Relaxed structures: Fm-3m LiCl(100) on P-421m BaTe3(001)

5 cells of LiCl(100) on 1 of BaTe3(001), with [031] along [100]; the film is strained by −0.8% and −0.8% in the plane and +0.8% along its normal. The learned potential PET-MAD placed the film on the substrate, for up to three pairs of terminations. DFT then relaxed up to 6 Å on each side of the interface, with the rest of the substrate held and the rest of the film rigid, and the same atoms of each slab alone.

The interface (10 Ba, 40 Cl, 40 Li and 30 Te atoms), relaxed in r2SCAN+rVV10:
120
Lattice="7.9709 0 0 0 7.9709 0 0 0 56" pbc="T T F"
Te 6.367 2.402 6.573
Te 1.576 5.581 6.574
Te 7.957 3.99 8.224
Ba 7.967 0.017 8.658
Ba 3.975 4.002 8.659
Te 3.991 0.011 9.429
Te 2.314 1.675 10.922
Te 5.655 6.306 10.921
Te 6.323 2.346 10.965
Te 1.638 5.632 10.963
Te 0 3.985 12.588
Ba 0 0 13.125
Ba 3.985 3.985 13.125
Te 3.985 0 13.663
Te 2.385 1.601 15.323
Te 5.586 6.37 15.323
Te 6.37 2.385 15.355
Te 1.601 5.586 15.355
Te 0 3.985 17.015
Ba 0 0 17.552
Ba 3.985 3.985 17.552
Te 3.985 0 18.089
Te 2.385 1.601 19.749
Te 5.586 6.37 19.749
Te 6.37 2.385 19.781
Te 1.601 5.586 19.781
Te 0 3.985 21.441
Ba 0 0 21.978
Ba 3.985 3.985 21.978
Te 3.985 0 22.516
Te 2.362 1.623 24.13
Te 5.607 6.343 24.128
Te 1.646 5.623 24.246
Te 6.324 2.342 24.256
Te 0.006 3.983 25.764
Ba 3.98 3.976 26.504
Ba 7.967 7.961 26.476
Te 3.985 7.968 26.85
Te 2.383 1.575 28.492
Te 5.579 6.377 28.488
Cl 4.008 3.987 31.44
Cl 5.623 0.833 31.485
Li 3.22 1.568 31.523
Cl 0.783 2.419 31.484
Cl 7.234 5.561 31.477
Li 4.796 6.403 31.519
Cl 2.396 7.144 31.492
Li 0.022 0 31.657
Li 6.378 3.194 31.687
Li 1.642 4.781 31.687
Li 5.591 0.798 34.014
Cl 3.208 1.601 34.046
Li 0.829 2.391 34.041
Li 4.01 3.989 34.007
Li 7.191 5.587 34.04
Cl 4.812 6.378 34.045
Li 2.429 7.181 34.017
Cl 0.023 0.004 34.08
Cl 6.397 3.198 34.093
Cl 1.621 4.781 34.094
Li 0.024 0.004 36.618
Cl 5.604 0.801 36.618
Li 3.212 1.599 36.618
Cl 0.821 2.396 36.618
Li 6.401 3.193 36.618
Cl 4.01 3.99 36.618
Li 1.618 4.787 36.618
Cl 7.198 5.584 36.618
Li 4.807 6.381 36.618
Cl 2.415 7.178 36.618
Cl 0.024 0.004 39.179
Li 5.604 0.801 39.179
Cl 3.212 1.599 39.179
Li 0.821 2.396 39.179
Cl 6.401 3.193 39.179
Li 4.01 3.99 39.179
Cl 1.618 4.787 39.179
Li 7.198 5.584 39.179
Cl 4.807 6.381 39.179
Li 2.415 7.178 39.179
Li 0.024 0.004 41.74
Cl 5.604 0.801 41.74
Li 3.212 1.599 41.74
Cl 0.821 2.396 41.74
Li 6.401 3.193 41.74
Cl 4.01 3.99 41.74
Li 1.618 4.787 41.74
Cl 7.198 5.584 41.74
Li 4.807 6.381 41.74
Cl 2.415 7.178 41.74
Cl 0.024 0.004 44.301
Li 5.604 0.801 44.301
Cl 3.212 1.599 44.301
Li 0.821 2.396 44.301
Cl 6.401 3.193 44.301
Li 4.01 3.99 44.301
Cl 1.618 4.787 44.301
Li 7.198 5.584 44.301
Cl 4.807 6.381 44.301
Li 2.415 7.178 44.301
Cl 5.603 0.799 46.834
Cl 0.821 2.394 46.834
Cl 4.009 3.988 46.834
Cl 7.197 5.582 46.834
Cl 2.415 7.176 46.834
Li 0.033 0.009 46.899
Li 3.222 1.603 46.899
Li 6.41 3.197 46.899
Li 1.627 4.791 46.899
Li 4.816 6.385 46.899
Li 5.607 0.803 49.273
Li 0.825 2.397 49.273
Li 4.013 3.991 49.273
Li 7.202 5.585 49.273
Li 2.419 7.18 49.273
Cl 0.026 0.002 49.451
Cl 3.214 1.597 49.451
Cl 6.403 3.191 49.451
Cl 1.62 4.785 49.451
Cl 4.809 6.379 49.451

The strained slab of Fm-3m LiCl(100) alone (40 Cl and 40 Li atoms), relaxed in r2SCAN+rVV10:
80
Lattice="7.9709 0 0 0 7.9709 0 0 0 32" pbc="T T F"
Cl 5.604 0.802 7.009
Cl 0.822 2.393 7.007
Cl 4.012 3.988 7.009
Cl 7.201 5.587 7.007
Cl 2.421 7.176 7.008
Li 0.02 0 7.195
Li 3.209 1.593 7.193
Li 6.401 3.191 7.195
Li 1.617 4.782 7.196
Li 4.809 6.374 7.194
Li 5.604 0.802 9.546
Li 0.829 2.398 9.547
Li 2.421 7.179 9.547
Cl 0.026 0.005 9.624
Cl 3.214 1.597 9.627
Cl 6.402 3.195 9.625
Li 4.015 3.99 9.551
Cl 1.621 4.787 9.624
Li 7.194 5.589 9.554
Cl 4.81 6.382 9.626
Li 0.026 0.007 12.16
Cl 5.606 0.804 12.16
Li 3.215 1.601 12.16
Cl 0.823 2.398 12.16
Li 6.403 3.195 12.16
Cl 4.012 3.992 12.16
Li 1.621 4.789 12.16
Cl 7.2 5.586 12.16
Li 4.809 6.383 12.16
Cl 2.418 7.18 12.16
Cl 0.026 0.007 14.721
Li 5.606 0.804 14.721
Cl 3.215 1.601 14.721
Li 0.823 2.398 14.721
Cl 6.403 3.195 14.721
Li 4.012 3.992 14.721
Cl 1.621 4.789 14.721
Li 7.2 5.586 14.721
Cl 4.809 6.383 14.721
Li 2.418 7.18 14.721
Li 0.026 0.007 17.282
Cl 5.606 0.804 17.282
Li 3.215 1.601 17.282
Cl 0.823 2.398 17.282
Li 6.403 3.195 17.282
Cl 4.012 3.992 17.282
Li 1.621 4.789 17.282
Cl 7.2 5.586 17.282
Li 4.809 6.383 17.282
Cl 2.418 7.18 17.282
Cl 0.026 0.007 19.843
Li 5.606 0.804 19.843
Cl 3.215 1.601 19.843
Li 0.823 2.398 19.843
Cl 6.403 3.195 19.843
Li 4.012 3.992 19.843
Cl 1.621 4.789 19.843
Li 7.2 5.586 19.843
Cl 4.809 6.383 19.843
Li 2.418 7.18 19.843
Li 0.036 0.011 22.441
Cl 5.605 0.802 22.375
Li 3.224 1.605 22.441
Cl 0.823 2.396 22.375
Li 6.412 3.199 22.441
Cl 4.011 3.99 22.375
Li 1.63 4.793 22.441
Cl 7.199 5.584 22.375
Li 4.818 6.388 22.441
Cl 2.417 7.178 22.375
Li 5.61 0.805 24.815
Li 0.827 2.399 24.815
Li 4.016 3.993 24.815
Li 7.204 5.588 24.815
Li 2.421 7.182 24.815
Cl 0.028 0.005 24.993
Cl 3.217 1.599 24.993
Cl 6.405 3.193 24.993
Cl 1.622 4.787 24.993
Cl 4.811 6.381 24.993
